Relaxed crystal structures

MnSn(BO3)2 (R-3), relaxed in r2SCAN:
{"group": "R-3", "cell": {"a": 4.777, "c": 15.313}, "sites": [["Mn", "3a", 0, 0, 0], ["Sn", "3b", 0, 0, 0.5], ["B", "6c", 0, 0, 0.2452], ["O", "18f", 0.282, -0.012, 0.2461]]}

CuMn(BO3)2 (P-1), relaxed in r2SCAN:
{"group": "P-1", "cell": {"a": 5.652, "b": 5.478, "c": 5.286, "alpha": 49.93, "beta": 50.31, "gamma": 48.03}, "sites": [["Cu", "1a", 0, 0, 0], ["Mn", "1h", 0.5, 0.5, 0.5], ["B", "2i", 0.2239, 0.246, 0.2598], ["O", "2i", 0.5077, 0.9312, 0.2837], ["O", "2i", 0.2446, 0.5426, 0.9507], ["O", "2i", 0.9198, 0.2714, 0.5507]]}

MoB2O6 (P2), relaxed in r2SCAN:
{"group": "P2", "cell": {"a": 13.55, "b": 4.312, "c": 3.878, "beta": 91.45}, "sites": [["Mo", "2e", 0.1332, 0.331, 0.0981], ["O", "2e", 0.1342, 0.399, 0.5413], ["O", "2e", 0.1321, 0.9394, 0.069], ["O", "2e", 0.2674, 0.433, 0.0274], ["B", "2e", 0.3424, 0.3235, 0.8322], ["O", "2e", 0.3488, 0.0095, 0.7893], ["B", "2e", 0.4198, 0.8232, 0.6568], ["O", "2e", 0.4115, 0.5103, 0.6904], ["O", "1d", 0.5, 0.9475, 0.5], ["O", "1a", 0, 0.4323, 0]]}

MoB2O6 (P1), relaxed in r2SCAN:
{"group": "P1", "cell": {"a": 8.592, "b": 3.915, "c": 7.474, "alpha": 78.85, "beta": 98.96, "gamma": 66.39}, "sites": [["Mo", "1a", 0.149, 0.036, 0.494], ["Mo", "1a", 0.6518, 0.4196, 0.513], ["B", "1a", 0.9398, 0.0673, 0.099], ["B", "1a", 0.173, 0.9151, 0.9223], ["B", "1a", 0.4645, 0.8944, 0.0837], ["B", "1a", 0.6466, 0.1763, 0.9342], ["O", "1a", 0.7779, 1.0745, 0.0925], ["O", "1a", 1.0197, 0.1595, 0.2413], ["O", "1a", 0.014, -0.0297, 0.9556], ["O", "1a", 0.2043, 0.8372, 0.7581], ["O", "1a", 0.2996, 0.9151, 0.0565], ["O", "1a", 0.5817, 0.672, 0.2521], ["O", "1a", 0.5073, 0.0917, 0.9429], ["O", "1a", 0.6468, 0.3925, 0.7676], ["O", "1a", 0.359, 0.795, 0.4713], ["O", "1a", 0.875, 0.2413, 0.5376], ["O", "1a", 0.1249, 0.4975, 0.4923], ["O", "1a", 0.6213, 0.011, 0.5108]]}

FeBO3 (P6322), relaxed in r2SCAN:
{"group": "P6_322", "cell": {"a": 4.589, "c": 4.99}, "sites": [["Fe", "2c", "1/3", "2/3", 0.25], ["B", "2a", 0, 0, 0], ["O", "6g", 0.2996, 0, 0]]}

FeBO3 (P-31c), relaxed in r2SCAN:
{"group": "P-31c", "cell": {"a": 4.608, "c": 9.796}, "sites": [["Fe", "2b", 0, 0, 0], ["Fe", "2c", "1/3", "2/3", 0.25], ["B", "4f", "2/3", "1/3", 0.1185], ["O", "12i", 0.9663, 0.3354, 0.1226]]}

CoB2O4 (C2/c), relaxed in r2SCAN:
{"group": "C2/c", "cell": {"a": 9.368, "b": 5.604, "c": 4.403, "beta": 108.49}, "sites": [["Co", "4e", 0.5, 0.8529, 0.25], ["B", "8f", 0.3143, 0.6069, 0.626], ["O", "8f", 0.6452, 0.8478, 0.9782], ["O", "8f", 0.3616, 0.588, 0.9689]]}
